Relaxed crystal structures

BaCaPb (Pnma), relaxed in HSE06:
{"group": "Pnma", "cell": {"a": 8.95, "b": 5.363, "c": 9.805}, "sites": [["Ba", "4c", 0.0216, 0.25, 0.1815], ["Ca", "4c", 0.1441, 0.25, 0.5709], ["Pb", "4c", 0.2747, 0.25, 0.8916]]}

BaCuSb (P63/mmc), relaxed in HSE06:
{"group": "P6_3/mmc", "cell": {"a": 4.635, "c": 9.496}, "sites": [["Ba", "2a", 0, 0, 0], ["Cu", "2c", "1/3", "2/3", 0.25], ["Sb", "2d", "1/3", "2/3", 0.75]]}

BaCuSb (P63/mmc), relaxed in r2SCANh:
{"group": "P6_3/mmc", "cell": {"a": 4.609, "c": 9.541}, "sites": [["Ba", "2a", 0, 0, 0], ["Cu", "2c", "1/3", "2/3", 0.25], ["Sb", "2d", "1/3", "2/3", 0.75]]}

BaAuSb (P63/mmc), relaxed in HSE06:
{"group": "P6_3/mmc", "cell": {"a": 4.792, "c": 9.405}, "sites": [["Ba", "2a", 0, 0, 0], ["Au", "2c", "1/3", "2/3", 0.25], ["Sb", "2d", "1/3", "2/3", 0.75]]}

NaBaBi (P-62m), relaxed in HSE06:
{"group": "P-62m", "cell": {"a": 8.663, "c": 5.138}, "sites": [["Ba", "3g", 0.5824, 0, 0.5], ["Na", "3f", 0.2405, 0, 0], ["Bi", "2c", "1/3", "2/3", 0], ["Bi", "1b", 0, 0, 0.5]]}

KBaBi (P-62m), relaxed in HSE06:
{"group": "P-62m", "cell": {"a": 9.244, "c": 5.525}, "sites": [["K", "3g", 0.5842, 0, 0.5], ["Ba", "3f", 0.2672, 0, 0], ["Bi", "2c", "1/3", "2/3", 0], ["Bi", "1b", 0, 0, 0.5]]}
